Relaxed surfaces of BaHo2FeS5 (I4/mcm)

Miller indices refer to the conventional cell with roughly a = 7.7 Å, c = 13.2 Å. A slab's termination, or an adsorbate's site, needn't be the most stable one. Unless it was free, the lattice is the bulk crystal's, which may come from another functional.

A (112) slab (6 Ba, 6 Fe, 12 Ho and 30 S atoms, net moment 24 μB), relaxed in r2SCAN:
54
Lattice="8.6058 0 0 0 10.8099 0 0 0 28.4179" pbc="T T F"
S 5.087 0.004 8.055
Fe 1.001 3.043 8.275
S 7.354 3.006 8.282
S 2.716 4.501 8.297
Ho 4.752 2.441 8.749
S 2.071 1.232 9.021
S 5.588 7.831 9.688
Ba 7.778 10.774 9.846
S 1.377 8.12 9.909
Ho 3.542 9.916 10.025
Ba 7.824 5.505 10.096
Ho 3.367 6.29 10.216
S 4.872 4.23 10.998
S 4.889 1.083 11.197
Ho 2.462 2.617 11.406
S 8.415 2.669 11.932
Fe 5.987 8.044 11.92
Fe 6.198 2.7 12.132
S 1.743 5.329 12.055
S 1.83 10.78 12.164
S 3.832 8.072 12.503
Ho 1.15 8.137 12.753
S 7.356 9.656 12.989
S 7.354 6.529 13.128
S 2.552 2.721 14.058
Ho 0.119 0.845 14.209
Ho 0.119 4.431 14.209
Ba 4.422 5.4 14.209
Ba 4.422 10.764 14.209
S 6.292 2.721 14.36
S 1.49 6.529 15.29
S 1.489 9.656 15.429
Ho 7.694 8.137 15.665
S 5.012 8.072 15.915
Fe 2.646 2.7 16.286
S 7.015 10.78 16.253
S 7.101 5.329 16.363
S 0.429 2.669 16.486
Fe 2.857 8.044 16.498
Ho 6.382 2.617 17.011
S 3.955 1.083 17.221
S 3.972 4.23 17.42
Ho 5.478 6.29 18.202
Ba 1.021 5.505 18.322
Ho 5.302 9.916 18.393
S 7.468 8.12 18.509
Ba 1.066 10.774 18.572
S 3.256 7.831 18.73
S 6.774 1.232 19.396
Ho 4.093 2.441 19.668
S 1.491 3.006 20.136
Fe 7.843 3.043 20.143
S 6.129 4.501 20.121
S 3.757 0.004 20.363

A (112) slab (6 Ba, 6 Fe, 12 Ho and 30 S atoms, net moment 24 μB), relaxed in r2SCAN with the first 21 atoms held:
54
Lattice="8.6058 0 0 0 10.8099 0 0 0 28.1573" pbc="T T F"
S 3.061 1.099 11.845
S 3.061 4.306 11.845
Ho 0.599 2.702 12.106
S 6.552 2.702 12.602
S 0 0 12.848
Fe 4.303 2.702 12.848
S 0 5.405 12.848
Fe 4.303 8.107 12.848
S 2.054 8.107 13.093
Ho 8.007 8.107 13.589
S 5.545 6.504 13.85
S 5.545 9.711 13.85
S 0.673 2.702 14.804
Ba 2.606 0 14.951
Ho 6.909 0.953 14.951
Ho 6.909 4.452 14.951
Ba 2.606 5.405 14.951
S 4.538 2.702 15.097
S 8.272 6.504 16.051
S 8.272 9.711 16.051
Ho 5.81 8.107 16.312
Ho 3.769 8.107 8.146
S 1.219 8.107 8.346
S 3.518 5.494 8.631
S 3.518 10.721 8.631
Fe 7.675 8.107 8.743
S 5.523 2.702 8.981
Fe 7.693 2.702 9.009
Ho 2.948 2.702 9.429
S 0.458 1.079 9.55
S 0.458 4.326 9.55
S 4.046 8.107 10.648
Ho 1.696 6.359 10.68
Ho 1.696 9.856 10.68
Ba 5.989 0.047 10.75
Ba 5.989 5.358 10.75
S 7.787 8.107 10.898
S 3.129 8.107 16.551
S 5.215 5.421 16.911
S 5.215 10.794 16.911
Fe 0.864 2.702 17.106
Fe 0.988 8.107 17.232
S 7.181 2.702 17.349
S 1.975 0.994 18.022
S 1.975 4.411 18.022
Ho 4.393 2.702 18.31
Ho 3.675 6.289 18.856
Ho 3.675 9.926 18.856
Ba 7.568 5.481 19.051
S 5.707 8.107 19.117
Ba 7.568 10.734 19.051
S 1.491 8.107 19.477
S 4.887 0.918 20.216
S 4.887 4.487 20.216

A (102) slab (10 Ba, 10 Fe, 20 Ho and 50 S atoms, net moment 40 μB), relaxed in r2SCAN:
90
Lattice="7.6438 0 0 0 20.3248 0 0 0 27.5045" pbc="T T F"
S 2.534 6.215 7.87
S 5.11 16.377 7.87
S 0.79 1.226 8.045
S 6.853 11.389 8.045
Ho 1.627 3.768 8.369
Ho 6.017 13.93 8.369
S 3.937 2.784 8.798
Ba 0.108 8.042 8.802
S 3.707 12.947 8.798
Ba 7.535 18.205 8.802
Fe 3.6 7.797 8.937
Fe 4.043 17.959 8.937
S 6.775 4.742 9.02
S 0.869 14.905 9.02
S 2.754 9.839 9.233
S 4.89 20.002 9.233
Ho 6.375 1.965 9.619
Ho 1.268 12.128 9.619
Ho 2.506 0.824 10.191
Ho 5.138 10.987 10.191
S 5.128 7.982 10.528
S 2.515 18.144 10.528
S 1.372 3.179 11.012
S 6.272 13.341 11.012
Fe 0.038 5.004 11.066
Fe 7.606 15.166 11.066
S 7.63 10.127 11.195
S 0.014 20.29 11.195
Ba 3.96 5.038 11.325
Ba 3.684 15.2 11.325
S 1.138 6.97 11.693
S 6.505 17.132 11.693
S 5.121 2.035 11.926
S 2.523 12.198 11.926
Ho 2.537 9.255 12.076
Ho 5.107 19.417 12.076
Ho 6.419 8.199 12.954
Ho 1.225 18.361 12.954
S 2.744 0.276 13.118
S 4.9 10.439 13.118
S 6.594 5.296 13.154
S 1.049 15.458 13.154
Ba 0.062 2.206 13.752
Fe 3.817 2.206 13.752
S 3.822 7.288 13.752
Fe 3.826 12.369 13.752
Ba 7.581 12.369 13.752
S 3.822 17.45 13.752
S 2.744 4.137 14.387
S 1.049 9.28 14.35
S 4.9 14.299 14.387
S 6.594 19.442 14.35
Ho 1.225 6.377 14.55
Ho 6.419 16.539 14.55
Ho 5.107 5.321 15.428
Ho 2.537 15.483 15.428
S 5.121 2.378 15.579
S 2.523 12.54 15.579
S 6.505 7.606 15.811
S 1.138 17.768 15.811
Ba 3.684 9.538 16.18
Ba 3.96 19.7 16.18
S 0.014 4.448 16.309
S 7.63 14.611 16.309
Fe 7.606 9.572 16.439
Fe 0.038 19.734 16.439
S 1.372 1.234 16.492
S 6.272 11.396 16.492
S 2.515 6.594 16.977
S 5.128 16.756 16.977
Ho 2.506 3.589 17.313
Ho 5.138 13.751 17.313
Ho 6.375 2.448 17.885
Ho 1.268 12.61 17.885
S 4.89 4.736 18.271
S 2.754 14.898 18.271
S 0.869 9.833 18.485
S 6.775 19.995 18.485
Fe 4.043 6.779 18.567
Fe 3.6 16.941 18.567
S 3.937 1.629 18.707
Ba 7.535 6.533 18.702
S 3.707 11.791 18.707
Ba 0.108 16.696 18.702
Ho 1.627 0.645 19.136
Ho 6.017 10.808 19.136
S 0.79 3.187 19.46
S 6.853 13.349 19.46
S 5.11 8.361 19.634
S 2.534 18.523 19.634

A (001) slab (4 Ba, 4 Fe, 8 Ho and 20 S atoms, net moment 16 μB), relaxed in r2SCAN with the first 14 atoms held:
36
Lattice="7.6438 0 0 0 7.6438 0 0 0 29.1935" pbc="T T F"
S 0 0 12.844
Ho 2.585 1.237 12.844
Ho 6.407 2.585 12.844
S 3.822 3.822 12.844
Ho 1.237 5.059 12.844
Ho 5.059 6.407 12.844
S 4.956 1.134 14.597
S 1.134 2.688 14.597
S 6.51 4.956 14.597
S 2.688 6.51 14.597
Ba 0 0 16.193
Fe 3.822 0 16.193
Fe 0 3.822 16.193
Ba 3.822 3.822 16.193
S 6.556 2.587 7.965
S 4.91 6.409 7.965
Ba 4.016 3.804 9.417
Ba 7.45 7.626 9.417
Fe 7.43 3.51 9.659
Fe 4.035 7.332 9.659
S 1.312 2.641 10.988
S 2.51 6.463 10.988
S 4.892 1.106 11.163
S 6.573 4.928 11.163
S 2.665 1.374 17.672
S 1.157 5.196 17.672
S 6.667 2.511 17.868
S 4.799 6.333 17.868
Ho 4.861 1.047 19.401
Ho 6.604 4.869 19.401
Ho 1.197 1.63 19.882
Ho 2.625 5.452 19.882
S 4.408 3.603 20.254
S 7.058 7.425 20.254
S 3.031 0.117 21.047
S 0.791 3.939 21.047

A (101) slab (8 Ba, 8 Fe, 16 Ho and 40 S atoms, net moment 32 μB), relaxed in r2SCAN:
72
Lattice="8.6058 0 0 -1.8165 13.6973 0 0 0 29.0774" pbc="T T F"
S 3.458 10.099 7.61
S 4.686 0.907 7.872
S -0.642 7.6 7.969
S 0.272 11.308 8.562
Ho 1.48 8.851 8.898
Ho 2.822 12.194 8.944
Ho 6.631 1.781 9.303
S 5.874 4.459 9.312
Ba 6.091 9.7 9.295
Ba 2.994 2.806 9.602
S 2.212 6.23 9.555
Fe 4.402 6.084 9.713
Fe -0.815 12.831 9.737
S 5.553 12.951 9.715
Ho -0.555 6.108 10.058
S 0.084 3.161 10.49
S 2.946 10.237 10.972
S 2.369 0.013 11.24
S 5.536 7.177 11.263
S 0.046 8.583 11.258
S 5.371 1.748 11.499
Ho 5.772 4.318 12.362
Ho 0.746 11.163 12.435
Fe 0.85 3.715 12.568
S 3.158 3.927 12.656
S 6.606 10.786 12.706
Ba 2.61 7.301 12.752
Fe 4.275 10.756 12.752
S -0.395 5.6 12.896
Ba 7.841 0.292 12.962
Ho 3.555 1.101 13.546
Ho 6.938 8.04 13.467
S 3.131 12.532 13.48
S 1.146 2.406 14.5
S 5.228 5.963 14.49
S 0.656 9.449 14.516
S 5.882 2.641 14.577
S 4.556 9.296 14.562
S -0.017 12.782 14.588
Ho 3.472 3.947 15.532
S 2.08 6.213 15.598
Ho 6.879 10.705 15.61
Ba 7.792 4.756 16.115
S 5.606 13.145 16.182
Fe 0.936 7.989 16.325
Ba 2.601 11.444 16.325
S 3.87 1.121 16.422
S 7.211 7.959 16.372
Fe 6.177 1.332 16.51
Ho 4.466 7.582 16.643
Ho 1.255 0.73 16.716
S 1.657 3.3 17.579
S 4.658 5.035 17.837
S 5.165 10.162 17.819
S -0.324 11.568 17.815
S 2.265 8.508 18.106
S 6.944 1.887 18.587
Ho 5.766 12.637 19.019
Fe 6.026 5.914 19.341
S -0.342 5.794 19.363
Fe 0.81 12.661 19.364
Ba 4.033 2.242 19.476
S 3 12.515 19.522
S 1.154 0.589 19.766
Ho 0.397 3.267 19.774
Ba -0.88 9.045 19.782
Ho 2.389 6.551 20.134
Ho 3.731 9.894 20.179
S 4.94 7.437 20.516
S 5.853 11.145 21.109
S 2.342 4.14 21.205
S 1.753 8.646 21.467

A (112) slab (4 Ba, 4 Fe, 8 Ho and 20 S atoms, net moment 16 μB), relaxed in RPBE with the first 12 atoms held:
36
Lattice="8.7186 0 0 0 10.9628 0 0 0 24.3252" pbc="T T F"
S 4.925 1.128 11.144
S 4.925 4.353 11.144
Ho 2.429 2.741 11.417
S 8.459 2.741 11.927
S 1.826 0 12.163
Fe 6.186 2.741 12.163
S 1.826 5.481 12.163
Fe 6.186 8.222 12.163
S 3.912 8.222 12.398
Ho 1.223 8.222 12.909
S 7.446 6.61 13.181
S 7.446 9.835 13.181
S 5.134 0.036 7.992
S 7.432 3.121 8.229
Fe 0.98 3.072 8.305
S 2.732 4.52 8.427
Ho 4.82 2.487 8.74
S 2.064 1.246 9.03
S 5.781 8.005 9.812
Ba 7.851 10.887 9.754
S 1.432 8.24 9.891
Ho 3.603 10.038 9.998
Ba 7.984 5.627 10.115
Ho 3.464 6.44 10.291
Ho 0.188 0.959 14.034
Ba 4.387 0.146 14.21
Ho 0.05 4.557 14.328
S 2.221 2.759 14.434
S 6.59 2.524 14.513
Ba 4.52 5.406 14.571
S 1.589 6.727 15.295
Ho 7.551 7.968 15.585
S 0.921 10.002 15.898
Fe 2.673 8.553 16.02
S 4.94 8.603 16.096
S 7.238 5.517 16.334

A (112) slab with O added as an adsorbate (4 Ba, 4 Fe, 8 Ho, 1 O and 20 S atoms, net moment 16 μB), relaxed in RPBE with the first 22 atoms held:
37
Lattice="8.7186 0 0 0 10.9628 0 0 0 24.3252" pbc="T T F"
S 5.134 0.036 6.742
S 7.432 3.121 6.979
Fe 0.98 3.072 7.055
S 2.732 4.52 7.177
Ho 4.82 2.487 7.49
S 2.064 1.246 7.78
Ba 7.851 10.887 8.504
S 5.781 8.005 8.562
S 1.432 8.24 8.641
Ho 3.603 10.038 8.748
Ba 7.984 5.627 8.865
Ho 3.464 6.44 9.041
S 4.925 1.128 9.894
S 4.925 4.353 9.894
Ho 2.429 2.741 10.167
S 8.459 2.741 10.677
S 1.826 0 10.913
Fe 6.186 2.741 10.913
S 1.826 5.481 10.913
Fe 6.186 8.222 10.913
S 3.912 8.222 11.148
Ho 1.223 8.222 11.659
S 7.52 6.63 11.855
S 7.436 9.841 12.019
Ba 4.35 0.066 12.931
Ho 0.326 0.984 12.869
S 2.402 2.765 13.089
Ho 0.099 4.515 13.104
S 6.22 2.672 13.153
Ba 4.495 5.492 13.288
O 7.842 2.59 13.792
S 1.576 6.749 14.056
Ho 7.56 8 14.306
S 0.975 10.025 14.717
Fe 2.69 8.551 14.8
S 4.946 8.613 14.874
S 7.183 5.564 15.013

A (112) slab with CO added as an adsorbate (4 Ba, 1 C, 4 Fe, 8 Ho, 1 O and 20 S atoms, net moment 16 μB), relaxed in RPBE with the first 22 atoms held:
38
Lattice="8.7186 0 0 0 10.9628 0 0 0 24.3252" pbc="T T F"
S 5.134 0.036 6.742
S 7.432 3.121 6.979
Fe 0.98 3.072 7.055
S 2.732 4.52 7.177
Ho 4.82 2.487 7.49
S 2.064 1.246 7.78
Ba 7.851 10.887 8.504
S 5.781 8.005 8.562
S 1.432 8.24 8.641
Ho 3.603 10.038 8.748
Ba 7.984 5.627 8.865
Ho 3.464 6.44 9.041
S 4.925 1.128 9.894
S 4.925 4.353 9.894
Ho 2.429 2.741 10.167
S 8.459 2.741 10.677
S 1.826 0 10.913
Fe 6.186 2.741 10.913
S 1.826 5.481 10.913
Fe 6.186 8.222 10.913
S 3.912 8.222 11.148
Ho 1.223 8.222 11.659
S 7.496 6.618 11.831
S 7.329 9.896 11.845
Ho 0.161 0.939 12.76
Ba 4.319 0.081 13.002
Ho 0.098 4.57 13.083
S 6.535 2.492 13.235
S 2.187 2.728 13.196
Ba 4.498 5.415 13.305
S 1.637 6.675 13.995
Ho 7.539 7.922 14.294
S 0.977 9.818 14.315
S 4.983 8.534 14.785
S 7.221 5.479 15.033
Fe 2.694 8.365 15.19
C 2.507 8.373 17.065
O 2.399 8.382 18.218

A (112) slab with CO added as an adsorbate (4 Ba, 1 C, 4 Fe, 8 Ho, 1 O and 20 S atoms, net moment 14 μB), relaxed in RPBE with the first 22 atoms held:
38
Lattice="8.7186 0 0 0 10.9628 0 0 0 24.3252" pbc="T T F"
S 5.134 0.036 6.742
S 7.432 3.121 6.979
Fe 0.98 3.072 7.055
S 2.732 4.52 7.177
Ho 4.82 2.487 7.49
S 2.064 1.246 7.78
Ba 7.851 10.887 8.504
S 5.781 8.005 8.562
S 1.432 8.24 8.641
Ho 3.603 10.038 8.748
Ba 7.984 5.627 8.865
Ho 3.464 6.44 9.041
S 4.925 1.128 9.894
S 4.925 4.353 9.894
Ho 2.429 2.741 10.167
S 8.459 2.741 10.677
S 1.826 0 10.913
Fe 6.186 2.741 10.913
S 1.826 5.481 10.913
Fe 6.186 8.222 10.913
S 3.912 8.222 11.148
Ho 1.223 8.222 11.659
S 7.341 9.981 11.615
S 7.481 6.621 11.916
Ho 0.129 0.942 12.708
Ba 4.399 0.014 12.937
Ho 0.166 4.53 13.055
S 6.53 2.455 13.227
S 2.201 2.68 13.195
Ba 4.506 5.316 13.367
S 1.679 6.659 14.098
S 0.835 9.646 14.168
Ho 7.569 7.66 14.445
S 4.988 8.26 14.679
Fe 2.71 8.559 14.931
S 7.333 5.238 15.126
C 2.98 9.719 16.214
O 3.134 10.462 17.101

A (112) slab (4 Ba, 4 Fe, 8 Ho and 20 S atoms, net moment 16 μB), relaxed in RPBE with the first 22 atoms held:
36
Lattice="8.7186 0 0 0 10.9628 0 0 0 24.3252" pbc="T T F"
S 5.134 0.036 6.742
S 7.432 3.121 6.979
Fe 0.98 3.072 7.055
S 2.732 4.52 7.177
Ho 4.82 2.487 7.49
S 2.064 1.246 7.78
Ba 7.851 10.887 8.504
S 5.781 8.005 8.562
S 1.432 8.24 8.641
Ho 3.603 10.038 8.748
Ba 7.984 5.627 8.865
Ho 3.464 6.44 9.041
S 4.925 1.128 9.894
S 4.925 4.353 9.894
Ho 2.429 2.741 10.167
S 8.459 2.741 10.677
S 1.826 0 10.913
Fe 6.186 2.741 10.913
S 1.826 5.481 10.913
Fe 6.186 8.222 10.913
S 3.912 8.222 11.148
Ho 1.223 8.222 11.659
S 7.485 6.613 11.845
S 7.439 9.804 11.984
Ho 0.189 0.956 12.791
Ba 4.38 0.148 12.969
Ho 0.04 4.56 13.05
S 2.215 2.763 13.185
S 6.589 2.516 13.258
Ba 4.499 5.406 13.297
S 1.571 6.734 14.04
Ho 7.538 7.982 14.297
S 0.915 10.013 14.666
Fe 2.661 8.557 14.766
S 4.925 8.604 14.841
S 7.204 5.524 15.026
